Relaxed structures: P213 ZrOS(110) on I-42d CuAlSe2(110)

2 cells of ZrOS(110) on 2 of CuAlSe2(110), with [1-10] along [1-10]; the film is strained by −2.3% and −3.5% in the plane and +3.1% along its normal. The learned potential PET-MAD placed the film on the substrate, for up to three pairs of terminations. DFT then relaxed up to 6 Å on each side of the interface, with the rest of the substrate held and the rest of the film rigid, and the same atoms of each slab alone.

The interface (24 Al, 24 Cu, 40 O, 40 S, 48 Se and 40 Zr atoms), relaxed in r2SCAN+rVV10:
216
Lattice="4.59 6.4109 0 -8.9543 6.4109 0 0 0 57.6" pbc="T T F"
Se -3.34 2.434 6.962
Se -5.522 8.845 6.962
Se -7.859 5.699 7.358
Se -1.087 5.699 7.358
Cu -1.486 3.404 7.969
Al -5.881 6.84 8.002
Al 0.891 6.84 8.002
Cu -3.668 9.815 7.969
Cu -6.414 9.324 9.105
Cu 0.358 9.324 9.105
Se -4.434 5.476 9.295
Se 2.338 5.476 9.295
Al -2.228 6.397 9.31
Al 4.544 6.397 9.31
Se 0.108 2.388 9.366
Se -2.075 8.799 9.366
Cu -5.559 6.386 11.218
Cu 1.213 6.386 11.218
Se -3.317 2.397 11.299
Al -1.056 3.22 11.276
Se -1.074 5.612 11.291
Se -5.499 8.808 11.299
Al -3.239 9.631 11.276
Se -3.256 12.023 11.291
Se 0.033 2.411 13.246
Se -2.149 8.822 13.246
Cu 0 0 13.254
Al -4.477 3.205 13.254
Al 2.295 3.205 13.254
Se -4.454 5.603 13.262
Se 2.318 5.603 13.262
Cu -2.182 6.411 13.254
Cu -1.091 3.205 15.225
Se -7.83 5.616 15.234
Se -1.058 5.616 15.234
Al -5.568 6.411 15.225
Al 1.204 6.411 15.225
Se -5.545 8.809 15.217
Se 1.227 8.809 15.217
Cu -3.273 9.616 15.225
Al 0 0 17.197
Se 0.023 2.397 17.205
Cu -4.477 3.206 17.197
Cu 2.295 3.205 17.197
Se -4.444 5.616 17.189
Se 2.328 5.616 17.189
Al -2.182 6.411 17.197
Se -2.159 8.809 17.205
Se -3.353 2.411 19.176
Al -1.091 3.205 19.168
Se -1.068 5.603 19.16
Cu -5.568 6.411 19.168
Cu 1.204 6.411 19.168
Se -5.535 8.822 19.176
Al -3.273 9.616 19.168
Se -3.25 12.014 19.16
Cu 0 0 21.139
Se 0.033 2.411 21.131
Al -4.477 3.206 21.139
Al 2.295 3.205 21.139
Se -4.454 5.603 21.147
Se 2.318 5.603 21.147
Cu -2.182 6.411 21.139
Se -2.149 8.822 21.131
Cu -1.091 3.205 23.11
Se -7.83 5.616 23.118
Se -1.058 5.616 23.118
Al -5.568 6.411 23.11
Al 1.204 6.411 23.11
Se -5.545 8.809 23.102
Se 1.227 8.809 23.102
Cu -3.273 9.616 23.11
Se -2.119 8.797 25.044
Al -0.004 0.005 25.066
Se -0.018 2.396 25.124
Cu -4.43 3.197 25.121
Cu 2.249 3.208 25.057
Se -4.439 5.615 25.082
Se 2.325 5.616 25.073
Al -2.181 6.397 25.086
Al -3.298 9.621 26.941
Se -7.764 5.602 26.982
Se -1.008 5.567 27.015
Cu 1.19 6.566 26.974
Se -5.536 8.777 26.998
Al -1.188 3.171 27.081
Se -3.475 2.525 27.2
Cu -5.455 6.356 27.158
Al 2.415 3.445 28.867
Se 2.294 5.75 28.924
Se -2.249 8.686 28.868
Se 0.176 2.465 29.046
Cu -4.302 12.759 28.978
Se -4.326 5.588 29.147
Cu -2.011 6.239 29.081
Al -0.073 9.615 29.452
S -2.829 2.217 30.492
S -7.415 5.401 30.501
S -5.366 9.394 30.797
S -0.871 6.301 31.009
O -0.803 9.595 31.191
Zr -0.917 3.848 31.265
Zr -5.43 6.902 31.253
O 3.579 6.495 31.435
Zr -2.786 9.419 31.643
Zr 1.702 6.146 31.71
O 1.016 4.155 31.833
O -3.527 7.452 31.886
O -6.988 7.568 32.449
O -2.515 4.372 32.463
Zr -4.001 2.966 32.693
Zr -8.533 6.191 32.694
O 1.1 7.471 33.218
O -3.442 10.633 33.182
S -0.639 2.215 33.345
Zr 1.792 2.969 33.346
S -5.117 5.353 33.32
Zr -2.673 6.225 33.307
S -1.613 8.537 33.895
S 2.837 5.266 33.981
S -0.535 5.31 34.631
S -5.013 8.494 34.634
Zr -3.146 10.273 35.236
S -3.232 3.219 35.315
O -3.164 6.295 35.342
S -7.7 6.414 35.312
Zr 1.339 7.061 35.257
O 1.303 3.063 35.366
Zr -0.662 2.947 35.935
Zr -5.128 6.148 35.934
O -1.417 1.045 36.115
O -5.895 4.25 36.115
O -0.175 7.505 36.619
O -4.652 10.711 36.619
Zr -1.73 6.173 36.814
Zr -6.207 9.378 36.814
O -1.22 4.273 37.394
S 1.666 5.317 37.431
O -5.697 7.478 37.394
S -2.811 8.522 37.431
Zr 4.079 6.165 37.46
Zr -0.398 9.37 37.46
S 0.552 2.103 38.084
S -3.925 5.309 38.084
S -2.841 2.096 38.807
S -7.318 5.302 38.807
Zr -0.957 3.855 39.433
Zr -5.434 7.06 39.433
O 3.602 6.281 39.499
S -0.933 6.412 39.46
O -0.875 9.486 39.499
S -5.41 9.618 39.46
Zr 1.639 6.153 40.079
Zr -2.838 9.358 40.079
O 0.877 4.25 40.277
O -3.6 7.456 40.277
O -2.47 4.3 40.781
O -6.947 7.505 40.781
Zr -4.025 2.967 40.975
Zr -8.502 6.173 40.975
S -0.628 2.111 41.593
Zr 1.784 2.959 41.622
S -5.106 5.317 41.593
Zr -2.693 6.165 41.622
O 1.075 7.478 41.556
O -3.402 10.684 41.556
S 2.847 5.309 42.246
S -1.63 8.514 42.246
S -0.546 5.302 42.968
S -5.023 8.507 42.968
S -3.228 3.207 43.622
S -7.705 6.412 43.622
Zr 1.338 7.06 43.595
Zr -3.139 10.266 43.595
O 1.307 3.075 43.661
O -3.17 6.281 43.661
Zr -0.656 2.948 44.241
Zr -5.133 6.153 44.241
O -1.417 1.045 44.439
O -5.895 4.25 44.439
O -0.175 7.505 44.943
O -4.652 10.711 44.943
Zr -1.73 6.173 45.137
Zr -6.207 9.378 45.137
O -1.244 4.26 45.69
O -5.721 7.466 45.69
S 1.656 5.303 45.779
Zr 4.045 6.153 45.82
S -2.821 8.508 45.779
Zr -0.432 9.358 45.82
S 0.562 2.074 46.458
S -3.915 5.28 46.458
S -2.839 2.071 47.118
S -7.316 5.276 47.118
Zr -0.998 3.818 47.695
S -0.952 6.377 47.733
Zr -5.475 7.024 47.695
S -5.429 9.582 47.733
O 3.608 6.267 47.899
O -0.869 9.472 47.899
Zr 1.647 6.159 48.548
Zr -2.83 9.365 48.548
O 0.764 4.238 48.63
O -3.713 7.443 48.63
Zr -4.003 2.899 49.333
O -2.254 4.123 49.267
Zr -8.48 6.105 49.333
O -6.731 7.329 49.267
Zr 1.801 2.929 49.713
Zr -2.676 6.134 49.713
O 1.177 7.529 49.854
O -3.3 10.734 49.854
S -0.269 1.911 50.481
S -4.746 5.117 50.481
S 2.802 5.005 50.661
S -1.675 8.21 50.661

The strained slab of P213 ZrOS(110) alone (40 O, 40 S and 40 Zr atoms), relaxed in r2SCAN+rVV10:
120
Lattice="4.59 6.4109 0 -8.9543 6.4109 0 0 0 33.6" pbc="T T F"
S -2.588 2.248 6.69
S -7.065 5.455 6.689
S -0.652 6.158 6.823
S -5.124 9.36 6.811
O 3.559 6.173 7.48
O -0.919 9.38 7.479
Zr -0.968 3.879 7.612
Zr -5.444 7.086 7.609
Zr 1.676 6.18 7.984
Zr -2.802 9.386 7.981
O 1.064 4.138 8.095
O -3.414 7.345 8.095
O -2.517 4.434 8.718
O -6.993 7.643 8.715
Zr -4.062 2.977 8.775
Zr -8.537 6.183 8.774
O 1.048 7.492 9.427
O -3.43 10.697 9.425
S -0.642 2.15 9.594
S -5.119 5.356 9.594
Zr 1.762 3.031 9.652
Zr -2.714 6.236 9.65
S 2.843 5.33 10.222
S -1.635 8.536 10.221
S -0.545 5.319 10.873
S -5.023 8.525 10.873
S -3.245 3.236 11.549
S -7.721 6.441 11.548
Zr 1.316 7.108 11.498
Zr -3.16 10.314 11.497
O 1.277 3.112 11.654
O -3.2 6.317 11.653
Zr -0.696 2.955 12.209
Zr -5.172 6.16 12.208
O -1.436 1.065 12.386
O -5.913 4.27 12.386
O -0.194 7.525 12.89
O -4.671 10.731 12.89
Zr -1.749 6.192 13.084
Zr -6.226 9.398 13.084
O -1.239 4.293 13.664
S 1.648 5.337 13.702
Zr 4.06 6.185 13.73
O -5.716 7.498 13.664
S -2.83 8.542 13.702
Zr -0.417 9.39 13.73
S 0.533 2.123 14.355
S -3.944 5.328 14.355
S -2.859 2.116 15.077
S -7.337 5.321 15.077
Zr -0.976 3.874 15.704
S -0.952 6.432 15.73
Zr -5.453 7.08 15.704
S -5.429 9.638 15.73
O 3.583 6.301 15.77
O -0.894 9.506 15.77
Zr 1.62 6.173 16.35
Zr -2.857 9.378 16.35
O 0.859 4.27 16.548
O -3.619 7.475 16.548
O -2.489 4.32 17.051
O -6.966 7.525 17.051
Zr -4.044 2.987 17.246
Zr -8.521 6.192 17.246
O 1.056 7.498 17.826
O -3.421 10.704 17.826
S -0.647 2.131 17.863
Zr 1.765 2.979 17.892
S -5.125 5.337 17.863
Zr -2.712 6.184 17.892
S 2.828 5.328 18.517
S -1.649 8.534 18.517
S -0.564 5.321 19.239
S -5.042 8.527 19.239
O 1.288 3.095 19.931
S -3.247 3.227 19.892
O -3.189 6.301 19.931
S -7.724 6.432 19.892
Zr 1.319 7.08 19.866
Zr -3.158 10.285 19.866
Zr -0.675 2.967 20.512
Zr -5.152 6.173 20.512
O -1.436 1.065 20.709
O -5.913 4.27 20.709
O -0.194 7.525 21.213
O -4.671 10.731 21.213
Zr -1.749 6.192 21.408
Zr -6.226 9.398 21.408
O -1.263 4.28 21.96
S 1.638 5.323 22.049
O -5.74 7.485 21.96
S -2.839 8.528 22.049
Zr 4.026 6.173 22.09
Zr -0.451 9.378 22.09
S 0.543 2.094 22.729
S -3.934 5.3 22.729
S -2.858 2.091 23.388
S -7.335 5.296 23.388
Zr -1.017 3.838 23.965
S -0.971 6.397 24.004
Zr -5.494 7.043 23.965
S -5.448 9.602 24.004
O 3.589 6.286 24.17
O -0.888 9.492 24.17
Zr 1.628 6.179 24.818
Zr -2.849 9.384 24.818
O 0.745 4.258 24.9
O -3.732 7.463 24.9
O -2.273 4.143 25.538
O -6.75 7.349 25.538
Zr -4.022 2.919 25.604
Zr -8.499 6.125 25.604
Zr 1.782 2.948 25.984
Zr -2.695 6.154 25.984
O 1.158 7.548 26.125
O -3.319 10.754 26.125
S -0.288 1.931 26.752
S -4.765 5.137 26.752
S 2.784 5.024 26.931
S -1.694 8.23 26.931
